Relaxed structures: Pnma LaFeO3(100) on F-43m AlAs(110)

1 cell of LaFeO3(100) on 2 of AlAs(110), with [001] along [001]; the film is strained by +2.5% and +2.4% in the plane and −1.9% along its normal. The learned potential PET-MAD placed the film on the substrate, for up to three pairs of terminations. DFT then relaxed up to 6 Å on each side of the interface, with the rest of the substrate held and the rest of the film rigid, and the same atoms of each slab alone.

The interface (18 Al, 18 As, 14 Fe, 14 La and 42 O atoms), relaxed in r2SCAN+rVV10:
106
Lattice="0 5.6672 0 -8.0146 0 0 0 0 50.4" pbc="T T F"
As -6.015 4.08 7.164
As -2.008 4.08 7.164
Al -4.011 5.238 7.843
Al -0.003 5.238 7.843
Al -6.01 2.849 9.286
Al -2.003 2.849 9.286
As -4.008 1.425 9.399
As -0.001 1.425 9.399
As -6.01 4.222 11.363
As -2.003 4.222 11.363
Al -8.013 5.653 11.402
Al -4.006 5.653 11.402
As -4.007 1.417 13.385
As 0 1.417 13.385
Al -6.011 2.834 13.385
Al -2.004 2.834 13.385
Al -4.007 0 15.389
Al 0 0 15.389
As -6.011 4.25 15.389
As -2.004 4.25 15.389
As -4.007 1.417 17.392
As 0 1.417 17.392
Al -6.011 2.834 17.392
Al -2.004 2.834 17.392
Al -3.999 0.003 19.394
Al -0.007 0.003 19.394
As -2.003 4.247 19.397
As -6.01 4.264 19.383
As -4 1.447 21.378
As -0.005 1.447 21.378
Al -6.01 2.854 21.39
Al -2.003 2.887 21.446
Al -7.96 0.005 23.338
Al -4.057 0.006 23.338
As -6.009 4.147 23.448
As -2.002 4.249 23.492
O -7.899 0.967 24.867
O -4.117 0.968 24.868
La -1.998 2.173 25.867
La -6.008 2.383 26.054
Fe -7.955 5.229 26.215
Fe -4.061 5.23 26.215
O -6.007 4.921 26.457
O -2.001 5.522 26.451
O -3.818 3.419 26.904
O -0.179 3.418 26.901
O -7.804 0.813 27.675
O -4.214 0.812 27.676
Fe -7.987 2.514 28.702
Fe -4.026 2.511 28.697
O -6.003 2.85 28.678
O -2.001 2.191 28.834
La -2.005 5.428 28.773
La -6.011 5.362 28.914
O -3.748 4.115 29.876
O -0.259 4.128 29.86
O -7.704 1.299 30.293
O -4.288 1.267 30.301
La -2.006 2.539 31.342
O -6.04 4.952 31.397
O -1.966 0.067 31.54
Fe -8.009 5.345 31.47
Fe -4.003 5.347 31.47
La -5.999 2.486 31.597
O -0.296 3.723 32.642
O -3.717 3.753 32.635
O -7.724 0.922 33.022
O -4.307 0.889 33.015
O -5.974 2.901 34.117
La -1.991 5.317 34.064
Fe -8.01 2.512 34.189
Fe -4.002 2.512 34.189
O -2.033 2.119 34.258
La -6.013 5.375 34.318
O -3.695 4.133 35.366
O -0.282 4.099 35.357
O -7.704 1.299 35.733
O -4.288 1.267 35.742
La -2.006 2.539 36.782
O -6.04 4.952 36.837
Fe -8.009 5.345 36.91
Fe -4.003 5.347 36.911
O -1.966 0.067 36.981
La -5.999 2.486 37.038
O -0.296 3.723 38.083
O -3.717 3.753 38.075
O -4.294 0.934 38.442
O -7.706 0.929 38.451
La -1.992 5.345 39.453
Fe -3.982 2.502 39.634
Fe -0.018 2.495 39.63
O -5.998 2.862 39.65
O -2.007 2.108 39.651
La -6.006 5.425 39.768
O -0.299 4.126 40.65
O -3.691 4.13 40.65
O -7.755 1.27 41.279
O -4.259 1.263 41.294
O -6.019 5.07 42.144
Fe -3.889 5.203 42.213
Fe -0.097 5.197 42.214
O -1.993 0.114 42.312
La -1.998 2.588 42.25
La -6.01 2.748 42.431
O -3.896 3.639 43.258
O -0.107 3.626 43.262

The strained slab of Pnma LaFeO3(100) alone (14 Fe, 14 La and 42 O atoms), relaxed in r2SCAN+rVV10:
70
Lattice="0 5.6672 0 -8.0146 0 0 0 0 32" pbc="T T F"
O -7.898 1.455 6.928
O -4.111 1.454 6.928
La -1.994 2.319 7.764
O -6.005 4.937 7.804
La -6.005 2.498 7.946
Fe -7.908 5.513 7.912
Fe -4.107 5.514 7.911
O -1.996 5.629 8.01
O -3.736 3.731 8.903
O -0.254 3.728 8.9
O -7.689 0.873 9.507
O -4.328 0.874 9.506
La -2.003 5.261 10.397
O -2.001 2.108 10.539
Fe -8.001 2.534 10.545
Fe -4.009 2.53 10.541
O -6.001 2.932 10.516
La -6.011 5.343 10.743
O -3.689 4.09 11.738
O -0.317 4.101 11.724
O -7.703 1.302 12.114
O -4.287 1.27 12.123
La -2.005 2.542 13.163
O -6.039 4.956 13.218
Fe -8.008 5.348 13.291
Fe -4.002 5.35 13.291
O -1.966 0.07 13.362
La -5.998 2.49 13.419
O -0.295 3.726 14.464
O -3.716 3.756 14.456
O -7.724 0.925 14.843
O -4.306 0.892 14.836
O -5.973 2.904 15.938
La -1.99 5.32 15.885
Fe -8.009 2.515 16.011
Fe -4.001 2.515 16.01
O -2.032 2.122 16.079
La -6.013 5.378 16.139
O -3.694 4.136 17.187
O -0.281 4.102 17.178
O -7.703 1.302 17.555
O -4.287 1.27 17.564
La -2.005 2.542 18.604
O -6.039 4.956 18.659
Fe -8.008 5.348 18.732
Fe -4.002 5.35 18.732
O -1.966 0.07 18.802
La -5.998 2.49 18.86
O -0.295 3.726 19.904
O -3.716 3.756 19.897
O -7.705 0.932 20.272
O -4.293 0.938 20.263
La -1.991 5.348 21.274
O -2.006 2.112 21.473
Fe -3.981 2.505 21.456
Fe -0.017 2.498 21.451
O -5.998 2.865 21.471
La -6.005 5.428 21.589
O -3.69 4.133 22.472
O -0.298 4.129 22.471
O -7.755 1.273 23.101
O -4.258 1.266 23.115
O -6.019 5.073 23.965
Fe -3.889 5.206 24.035
Fe -0.096 5.2 24.035
O -1.992 0.117 24.133
La -1.997 2.591 24.072
La -6.009 2.751 24.253
O -3.895 3.643 25.08
O -0.106 3.63 25.083

The interface (18 Al, 18 As, 14 Fe, 14 La and 42 O atoms), relaxed in r2SCAN+rVV10:
106
Lattice="0 5.6672 0 -8.0146 0 0 0 0 50.4" pbc="T T F"
As -6.015 4.08 7.072
As -2.008 4.08 7.072
Al -4.011 5.238 7.751
Al -0.003 5.238 7.751
Al -6.01 2.849 9.194
Al -2.003 2.849 9.194
As -4.008 1.425 9.307
As -0.001 1.425 9.307
As -6.01 4.222 11.271
As -2.003 4.222 11.271
Al -8.013 5.653 11.31
Al -4.006 5.653 11.31
As -4.007 1.417 13.293
As 0 1.417 13.293
Al -6.011 2.834 13.293
Al -2.004 2.834 13.293
Al -4.007 0 15.297
Al 0 0 15.297
As -6.011 4.25 15.297
As -2.004 4.25 15.297
As -4.007 1.417 17.3
As 0 1.417 17.3
Al -6.011 2.834 17.3
Al -2.004 2.834 17.3
As -6.01 4.25 19.288
As -2.004 4.243 19.292
Al -4.004 5.661 19.304
Al -0.003 5.66 19.303
As -4.003 1.404 21.31
As -0.003 1.403 21.309
Al -6.01 2.799 21.262
Al -2.003 2.815 21.285
Al -7.976 5.566 23.243
Al -4.044 5.565 23.244
As -6.01 4.086 23.287
As -2.003 4.131 23.309
O -7.906 0.567 24.903
O -4.114 0.565 24.905
Fe -7.95 2.066 26.098
Fe -4.071 2.065 26.099
La -6.01 4.95 26.147
La -2.001 5.144 26.064
O -2.004 1.858 26.335
O -6.009 2.412 26.317
O -3.821 3.817 27.011
O -0.179 3.819 27.005
O -7.797 0.854 27.629
O -4.226 0.854 27.631
La -2.007 2.034 28.681
O -6.006 4.504 28.723
Fe -7.989 4.863 28.733
Fe -4.03 4.867 28.729
O -2.004 5.22 28.81
La -6.015 2.029 28.863
O -3.727 3.271 29.882
O -0.285 3.258 29.865
O -7.707 0.422 30.279
O -4.29 0.454 30.288
La -2.009 4.849 31.328
O -6.043 2.436 31.383
O -1.969 1.654 31.527
Fe -8.011 2.043 31.456
Fe -4.005 2.042 31.456
La -6.002 4.902 31.584
O -3.72 3.635 32.621
O -0.298 3.666 32.629
O -7.727 0.8 33.008
O -4.31 0.832 33.001
La -1.994 2.071 34.05
O -5.977 4.487 34.104
Fe -8.012 4.877 34.176
Fe -4.004 4.876 34.175
O -2.035 5.269 34.245
La -6.016 2.013 34.304
O -0.285 3.289 35.344
O -3.698 3.256 35.352
O -7.707 0.422 35.72
O -4.29 0.454 35.729
O -6.043 2.436 36.824
La -2.009 4.849 36.769
Fe -8.011 2.043 36.897
Fe -4.005 2.042 36.897
O -1.969 1.654 36.967
La -6.002 4.902 37.025
O -3.72 3.635 38.062
O -0.298 3.666 38.069
O -7.671 0.758 38.315
O -4.375 0.803 38.465
La -1.874 2.112 39.545
Fe -4 4.838 39.531
Fe -0.056 4.94 39.577
O -2.13 5.367 39.639
O -5.967 4.536 39.68
La -6.029 1.995 39.781
O -3.735 3.262 40.679
O -7.807 0.738 40.79
O -0.403 3.625 40.877
O -4.322 0.583 41.579
La -2.071 4.834 42.234
O -1.917 1.789 42.334
Fe -3.804 2.215 42.307
O -6.439 2.402 42.441
La -6.11 4.678 42.379
Fe -0.051 1.547 42.467
O -3.95 3.734 43.3
O -0.037 5.561 43.358

The strained slab of Pnma LaFeO3(100) alone (14 Fe, 14 La and 42 O atoms), relaxed in r2SCAN+rVV10:
70
Lattice="0 5.6672 0 -8.0146 0 0 0 0 32" pbc="T T F"
O -7.899 0.274 6.865
O -4.119 0.274 6.869
La -2 5.07 7.704
O -6.01 2.446 7.752
Fe -7.909 1.879 7.852
Fe -4.109 1.879 7.854
La -6.01 4.892 7.882
O -2.003 1.76 7.956
O -3.749 3.671 8.837
O -0.251 3.672 8.834
O -7.699 0.853 9.448
O -4.324 0.854 9.451
La -2.005 2.113 10.348
O -6.004 4.463 10.457
Fe -8.004 4.856 10.484
Fe -4.014 4.859 10.48
O -2.004 5.279 10.489
La -6.015 2.046 10.679
O -3.694 3.298 11.675
O -0.318 3.287 11.661
O -7.706 0.421 12.051
O -4.29 0.452 12.06
La -2.008 4.847 13.1
Fe -8.011 2.042 13.228
Fe -4.004 2.04 13.229
O -6.042 2.434 13.155
O -1.968 1.652 13.299
La -6.001 4.9 13.356
O -3.719 3.634 14.393
O -0.298 3.664 14.401
O -7.726 0.798 14.78
O -4.309 0.83 14.773
La -1.993 2.07 15.822
O -5.976 4.486 15.876
Fe -8.012 4.875 15.948
Fe -4.004 4.875 15.947
O -2.035 5.267 16.017
La -6.015 2.011 16.076
O -3.697 3.254 17.124
O -0.284 3.288 17.116
O -7.706 0.421 17.492
O -4.29 0.452 17.501
La -2.008 4.847 18.541
O -6.042 2.434 18.596
O -1.968 1.652 18.739
Fe -8.011 2.042 18.669
Fe -4.004 2.04 18.669
La -6.001 4.9 18.797
O -3.719 3.634 19.834
O -0.298 3.664 19.841
O -7.671 0.756 20.087
O -4.374 0.802 20.236
La -1.874 2.111 21.317
Fe -3.999 4.836 21.303
Fe -0.055 4.938 21.349
O -2.129 5.365 21.411
O -5.966 4.535 21.452
La -6.028 1.993 21.553
O -3.734 3.26 22.451
O -7.806 0.736 22.562
O -0.402 3.623 22.649
O -4.322 0.581 23.351
La -2.071 4.833 24.006
O -1.916 1.787 24.106
Fe -3.803 2.213 24.079
Fe -0.05 1.545 24.239
O -6.438 2.4 24.213
La -6.109 4.676 24.151
O -3.949 3.732 25.072
O -0.037 5.559 25.13
